Relaxed structures: R-3m Pt3Te4(0001) on Pm-3m Ni3Ge(110)

5 cells of Pt3Te4(0001) on 4 of Ni3Ge(110), with [1-100] along [001]; the film is strained by +1.8% and −0.3% in the plane and −0.8% along its normal. The learned potential PET-MAD placed the film on the substrate, for up to three pairs of terminations. DFT then relaxed up to 6 Å on each side of the interface, with the rest of the substrate held and the rest of the film rigid, and the same atoms of each slab alone.

The interface (20 Ge, 60 Ni, 15 Pt and 20 Te atoms), relaxed in r2SCAN+rVV10:
115
Lattice="-7.0462 0 0 -3.5231 -9.9649 0 0 0 35.84" pbc="T T F"
Ni -7.046 -9.962 6.891
Ni -3.522 -9.962 6.891
Ge -7.046 -7.471 6.873
Ge -3.523 -7.471 6.873
Ni -7.046 -4.979 6.891
Ni -3.522 -4.979 6.891
Ge -7.046 -2.488 6.873
Ge -3.523 -2.488 6.873
Ni -8.808 -8.705 7.999
Ni -5.285 -8.705 7.999
Ni -8.808 -6.236 7.999
Ni -5.285 -6.236 7.999
Ni -5.285 -3.723 7.999
Ni -1.761 -3.723 7.999
Ni -5.285 -1.254 7.999
Ni -1.762 -1.254 7.999
Ni -7.046 -7.472 9.302
Ni -3.523 -7.472 9.302
Ge -7.045 -4.981 9.292
Ge -3.522 -4.981 9.292
Ni -7.046 -2.49 9.302
Ni -3.523 -2.49 9.302
Ge -3.522 0.001 9.292
Ge 0.001 0.001 9.292
Ni -8.808 -8.72 10.518
Ni -5.285 -8.72 10.518
Ni -8.808 -6.227 10.518
Ni -5.285 -6.227 10.518
Ni -5.285 -3.738 10.518
Ni -1.762 -3.738 10.518
Ni -5.285 -1.244 10.518
Ni -1.762 -1.244 10.518
Ge -7.046 -7.474 11.764
Ge -3.523 -7.474 11.764
Ni -7.046 -4.982 11.764
Ni -3.523 -4.982 11.764
Ge -7.046 -2.491 11.764
Ge -3.523 -2.491 11.764
Ni -3.523 0 11.764
Ni 0 0 11.764
Ni -8.804 -8.726 13.009
Ni -5.284 -8.718 13.003
Ni -8.803 -6.221 13.007
Ni -5.285 -6.229 13.004
Ni -5.274 -3.743 13.019
Ni -1.767 -3.731 12.985
Ni -5.29 -1.251 12.985
Ni -1.751 -1.239 13.02
Ge -7.032 -9.963 14.243
Ni -7.045 -7.475 14.237
Ni -3.514 -7.473 14.24
Ge -7.032 -4.984 14.242
Ni -7.04 -2.517 14.247
Ni -3.516 -2.465 14.247
Ge -3.531 -4.979 14.264
Ge -0.007 -0.003 14.264
Ni -1.786 -3.764 15.438
Ni -5.309 -1.22 15.438
Ni -8.841 -8.725 15.501
Ni -5.24 -8.718 15.49
Ni -8.838 -6.224 15.498
Ni -5.242 -6.232 15.491
Ni -5.241 -3.707 15.53
Ni -1.716 -1.276 15.533
Ge -7.07 -7.475 16.63
Ni -7.016 -4.974 16.653
Ge -7.022 -2.469 16.734
Ge -3.498 -2.515 16.733
Ni -3.492 -0.009 16.653
Ni -3.546 -9.958 16.846
Ge -3.495 -7.475 16.791
Ni -3.547 -4.992 16.839
Ni -1.689 -3.746 17.839
Ni -5.207 -1.242 17.838
Ni -8.737 -8.757 17.976
Ni -5.402 -8.681 17.96
Ni -5.404 -6.261 17.962
Ni -8.738 -6.197 17.97
Ni -5.362 -3.756 18.053
Ni -1.84 -1.227 18.058
Te -3.627 -9.549 19.516
Te -3.624 -5.396 19.515
Te -7.259 -7.474 19.635
Te -7.215 -3.545 19.761
Te -3.696 -1.44 19.767
Pt -4.835 -7.473 20.693
Pt -8.394 -9.45 20.94
Pt -8.393 -5.496 20.939
Pt -4.782 -3.499 20.891
Pt -1.258 -1.488 20.884
Pt -6.016 -9.437 22.296
Pt -9.632 -7.47 22.3
Pt -6.015 -5.512 22.298
Pt -2.478 -3.471 22.371
Pt -6.001 -1.511 22.371
Te -3.728 -9.48 23.511
Te -7.292 -7.476 23.513
Te -3.728 -5.466 23.517
Te -7.195 -3.517 23.565
Te -3.672 -1.467 23.567
Te -8.426 -9.466 26.186
Te -4.903 -7.473 26.186
Te -8.426 -5.48 26.186
Te -4.903 -3.487 26.186
Te -1.38 -1.494 26.186
Pt -6.093 -9.468 27.558
Pt -9.616 -7.475 27.558
Pt -6.093 -5.482 27.558
Pt -2.57 -3.489 27.558
Pt -6.093 -1.496 27.558
Te -3.759 -9.467 28.944
Te -7.282 -7.474 28.944
Te -3.759 -5.481 28.944
Te -7.282 -3.488 28.944
Te -3.759 -1.496 28.944

The strained slab of R-3m Pt3Te4(0001) alone (15 Pt and 20 Te atoms), relaxed in r2SCAN+rVV10:
35
Lattice="-7.0462 0 0 -3.5231 -9.9649 0 0 0 22.4" pbc="T T F"
Te -3.604 -9.459 6.586
Te -7.127 -7.466 6.586
Te -3.604 -5.473 6.586
Te -7.127 -3.48 6.586
Te -3.604 -1.487 6.586
Pt -8.329 -9.463 7.779
Pt -4.806 -7.47 7.779
Pt -8.329 -5.477 7.779
Pt -4.806 -3.484 7.779
Pt -1.283 -1.491 7.779
Pt -5.993 -9.464 9.226
Pt -9.516 -7.471 9.226
Pt -5.993 -5.478 9.226
Pt -2.47 -3.485 9.226
Pt -5.993 -1.492 9.226
Te -3.671 -9.462 10.44
Te -7.194 -7.469 10.44
Te -3.671 -5.476 10.44
Te -7.194 -3.483 10.44
Te -3.671 -1.49 10.44
Te -8.391 -9.462 13.094
Te -4.868 -7.469 13.094
Te -8.391 -5.476 13.094
Te -4.868 -3.483 13.094
Te -1.345 -1.49 13.094
Pt -6.058 -9.465 14.466
Pt -9.581 -7.472 14.466
Pt -6.058 -5.479 14.466
Pt -2.535 -3.486 14.466
Pt -6.058 -1.493 14.466
Te -3.724 -9.464 15.853
Te -7.247 -7.471 15.853
Te -3.724 -5.478 15.853
Te -7.247 -3.485 15.853
Te -3.724 -1.492 15.853

The interface (20 Ge, 60 Ni, 15 Pt and 20 Te atoms), relaxed in r2SCAN+rVV10:
115
Lattice="-7.0462 0 0 -3.5231 -9.9649 0 0 0 35.84" pbc="T T F"
Ni -7.046 -9.962 6.937
Ni -3.522 -9.962 6.937
Ge -7.046 -7.471 6.919
Ge -3.523 -7.471 6.919
Ni -7.046 -4.979 6.937
Ni -3.522 -4.979 6.937
Ge -7.046 -2.488 6.919
Ge -3.523 -2.488 6.919
Ni -8.808 -8.705 8.044
Ni -5.285 -8.705 8.044
Ni -8.808 -6.236 8.044
Ni -5.285 -6.236 8.044
Ni -5.285 -3.723 8.044
Ni -1.761 -3.723 8.044
Ni -5.285 -1.254 8.044
Ni -1.762 -1.254 8.044
Ni -7.046 -7.472 9.347
Ni -3.523 -7.472 9.347
Ge -7.045 -4.981 9.338
Ge -3.522 -4.981 9.338
Ni -7.046 -2.49 9.347
Ni -3.523 -2.49 9.347
Ge -3.522 0.001 9.338
Ge 0.001 0.001 9.338
Ni -8.808 -8.72 10.563
Ni -5.285 -8.72 10.563
Ni -8.808 -6.227 10.563
Ni -5.285 -6.227 10.563
Ni -5.285 -3.738 10.563
Ni -1.762 -3.738 10.563
Ni -5.285 -1.244 10.563
Ni -1.762 -1.244 10.563
Ge -7.046 -7.474 11.809
Ge -3.523 -7.474 11.809
Ni -7.046 -4.982 11.809
Ni -3.523 -4.982 11.809
Ge -7.046 -2.491 11.809
Ge -3.523 -2.491 11.809
Ni -3.523 0 11.809
Ni 0 0 11.809
Ni -5.289 -8.713 13.029
Ni -8.812 -6.235 13.027
Ni -5.284 -3.735 13.045
Ni -5.284 -1.247 13.048
Ni -8.802 -8.727 13.07
Ni -5.278 -6.22 13.07
Ni -1.76 -3.746 13.054
Ni -1.76 -1.238 13.052
Ge -7.057 -9.963 14.308
Ni -7.043 -7.456 14.296
Ni -3.522 -7.492 14.296
Ge -7.036 -4.983 14.3
Ge -3.533 -4.985 14.308
Ni -7.05 -2.492 14.276
Ni -3.514 -2.491 14.291
Ge -7.036 0 14.301
Ni -5.309 -8.746 15.484
Ni -8.832 -6.201 15.48
Ni -5.258 -3.737 15.525
Ni -5.257 -1.249 15.53
Ni -1.786 -1.241 15.546
Ni -8.779 -8.69 15.589
Ni -5.253 -6.258 15.593
Ni -1.788 -3.74 15.551
Ni -10.542 -9.953 16.747
Ni -7.019 -4.999 16.746
Ge -7.063 -2.491 16.671
Ge -7.033 -7.489 16.779
Ge -3.512 -7.459 16.778
Ge -3.51 -2.492 16.828
Ni -3.546 -4.964 16.864
Ni -3.548 -0.017 16.861
Ni -5.253 -8.717 17.891
Ni -8.775 -6.235 17.885
Ni -1.7 -3.758 18.035
Ni -5.379 -3.703 18.007
Ni -5.373 -1.274 18.021
Ni -1.708 -1.23 18.023
Ni -8.848 -8.747 18.14
Ni -5.319 -6.195 18.15
Te -3.566 -4.561 19.586
Te -3.559 -0.393 19.586
Te -7.2 -2.478 19.683
Te -3.688 -8.533 19.785
Te -7.215 -6.387 19.782
Pt -4.661 -2.479 21
Pt -8.191 -8.456 21.148
Pt -4.667 -6.468 21.148
Pt -8.238 -4.453 21.249
Pt -1.196 -0.504 21.248
Te -5.88 -8.448 22.549
Te -5.806 -4.442 22.469
Te -2.416 -2.479 22.513
Te -5.808 -0.517 22.467
Te -2.355 -6.473 22.55
Te -3.688 -8.452 25.102
Te -7.212 -6.459 25.102
Te -3.688 -4.466 25.102
Te -7.212 -2.473 25.102
Te -3.688 -0.48 25.102
Pt -8.407 -8.452 26.313
Pt -4.884 -6.459 26.313
Pt -8.407 -4.466 26.313
Pt -4.884 -2.473 26.313
Pt -1.361 -0.48 26.313
Pt -6.076 -8.451 27.774
Pt -2.553 -6.458 27.774
Pt -6.076 -4.465 27.774
Pt -2.553 -2.472 27.774
Pt -6.076 -0.479 27.774
Te -3.751 -8.451 28.953
Te -7.274 -6.458 28.953
Te -3.751 -4.465 28.953
Te -7.274 -2.472 28.953
Te -3.751 -0.479 28.953

The strained slab of R-3m Pt3Te4(0001) alone (15 Pt and 20 Te atoms), relaxed in r2SCAN+rVV10:
35
Lattice="-7.0462 0 0 -3.5231 -9.9649 0 0 0 22.4" pbc="T T F"
Te -3.571 -8.451 6.611
Te -7.094 -6.458 6.611
Te -3.571 -4.465 6.611
Te -7.094 -2.472 6.611
Te -3.571 -0.479 6.611
Pt -8.284 -8.451 7.988
Pt -4.76 -6.458 7.988
Pt -8.283 -4.465 7.988
Pt -4.761 -2.472 7.988
Pt -1.237 -0.479 7.988
Te -5.95 -8.452 9.35
Te -2.427 -2.473 9.35
Te -2.427 -6.459 9.35
Te -5.95 -4.466 9.35
Te -5.949 -0.48 9.35
Te -3.617 -8.451 11.998
Te -7.14 -6.459 11.998
Te -3.617 -4.466 11.998
Te -7.14 -2.473 11.998
Te -3.617 -0.48 11.998
Pt -8.336 -8.451 13.209
Pt -4.813 -6.458 13.209
Pt -8.336 -4.465 13.209
Pt -4.813 -2.472 13.209
Pt -1.29 -0.479 13.209
Pt -6.005 -8.45 14.67
Pt -2.482 -6.457 14.67
Pt -6.005 -4.464 14.67
Pt -2.482 -2.471 14.67
Pt -6.005 -0.478 14.67
Te -3.679 -8.451 15.85
Te -7.203 -6.458 15.85
Te -3.679 -4.465 15.85
Te -7.203 -2.472 15.85
Te -3.679 -0.479 15.85

The interface (20 Ge, 60 Ni, 15 Pt and 20 Te atoms), relaxed in r2SCAN+rVV10:
115
Lattice="-7.0462 0 0 -3.5231 -9.9649 0 0 0 35.84" pbc="T T F"
Ni -8.808 -8.7 6.506
Ni -5.285 -8.7 6.506
Ni -8.806 -6.239 6.505
Ni -5.283 -6.239 6.505
Ni -5.285 -3.718 6.506
Ni -1.761 -3.718 6.506
Ni -5.283 -1.256 6.505
Ni -1.76 -1.256 6.505
Ge -7.045 -9.962 7.513
Ge -3.522 -9.962 7.513
Ge -7.045 -4.98 7.513
Ge -3.522 -4.98 7.513
Ni -7.045 -7.47 7.634
Ni -3.522 -7.47 7.634
Ni -7.045 -2.487 7.634
Ni -3.522 -2.487 7.634
Ni -8.807 -8.721 8.881
Ni -5.284 -8.721 8.881
Ni -8.807 -6.221 8.881
Ni -5.284 -6.221 8.881
Ni -5.284 -3.739 8.881
Ni -1.761 -3.739 8.881
Ni -5.284 -1.238 8.881
Ni -1.761 -1.238 8.881
Ni -7.046 -9.963 10.072
Ni -3.523 -9.963 10.072
Ge -7.045 -7.472 10.094
Ge -3.522 -7.472 10.094
Ni -7.046 -4.981 10.072
Ni -3.523 -4.981 10.072
Ge -7.045 -2.49 10.094
Ge -3.522 -2.49 10.094
Ni -8.808 -8.719 11.331
Ni -5.285 -8.719 11.331
Ni -8.808 -6.228 11.331
Ni -5.285 -6.228 11.331
Ni -5.285 -3.737 11.331
Ni -1.762 -3.737 11.331
Ni -5.285 -1.246 11.331
Ni -1.762 -1.246 11.331
Ge -7.046 -4.981 12.546
Ge -3.523 -4.984 12.547
Ge -0.001 0 12.545
Ni -7.045 -7.475 12.582
Ni -3.523 -7.476 12.584
Ni -7.046 -2.488 12.584
Ni -3.523 -2.49 12.581
Ge -3.521 0 12.562
Ni -8.814 -8.717 13.821
Ni -5.276 -8.713 13.831
Ni -8.808 -6.232 13.816
Ni -5.283 -6.231 13.814
Ni -5.286 -3.733 13.816
Ni -1.76 -3.734 13.814
Ni -1.753 -1.252 13.83
Ni -5.289 -1.249 13.822
Ni -7.045 -4.988 15.009
Ni -3.523 -4.977 15.009
Ni -3.516 0.001 15.018
Ni -0.001 -0.002 15.029
Ge -7.044 -7.476 15.071
Ge -3.522 -7.48 15.086
Ge -7.045 -2.485 15.085
Ge -3.52 -2.49 15.07
Ni -8.757 -8.724 16.34
Ni -8.806 -6.222 16.321
Ni -5.284 -6.232 16.324
Ni -5.284 -3.743 16.324
Ni -1.762 -3.735 16.32
Ni -5.228 -1.242 16.34
Ni -5.332 -8.722 16.37
Ni -1.81 -1.243 16.37
Ge -3.52 -5.091 17.403
Ge -7.045 -4.876 17.402
Ge -7.029 -0.002 17.386
Ge -7.051 -9.961 17.485
Ni -3.5 -7.551 17.604
Ni -7.066 -7.34 17.623
Ni -3.54 -2.63 17.625
Ni -7.027 -2.415 17.601
Te -3.581 -7.914 20.049
Te -7.072 -6.093 19.994
Te -3.552 -3.88 19.997
Te -7.103 -2.059 20.047
Te -3.565 -0.005 20.213
Pt -4.786 -5.939 21.233
Pt -8.31 -4.037 21.229
Pt -1.193 -0.007 21.235
Pt -8.331 -7.976 21.297
Pt -4.81 -1.997 21.298
Pt -5.944 -7.975 22.698
Pt -2.474 -5.98 22.707
Pt -5.997 -3.995 22.706
Pt -2.424 -2.005 22.697
Pt -5.953 -0.004 22.75
Te -3.639 -7.982 23.926
Te -7.187 -5.995 23.888
Te -3.665 -3.982 23.887
Te -7.163 -1.993 23.923
Te -3.597 -0.007 23.928
Te -8.382 -7.987 26.567
Te -4.859 -5.994 26.567
Te -8.382 -4.001 26.567
Te -4.859 -2.008 26.567
Te -1.335 -0.015 26.567
Pt -6.048 -7.989 27.939
Pt -2.525 -5.996 27.939
Pt -6.048 -4.003 27.939
Pt -2.525 -2.01 27.939
Pt -6.048 -0.018 27.939
Te -3.714 -7.989 29.325
Te -7.237 -5.996 29.325
Te -3.714 -4.003 29.325
Te -7.237 -2.01 29.325
Te -3.714 -0.017 29.325
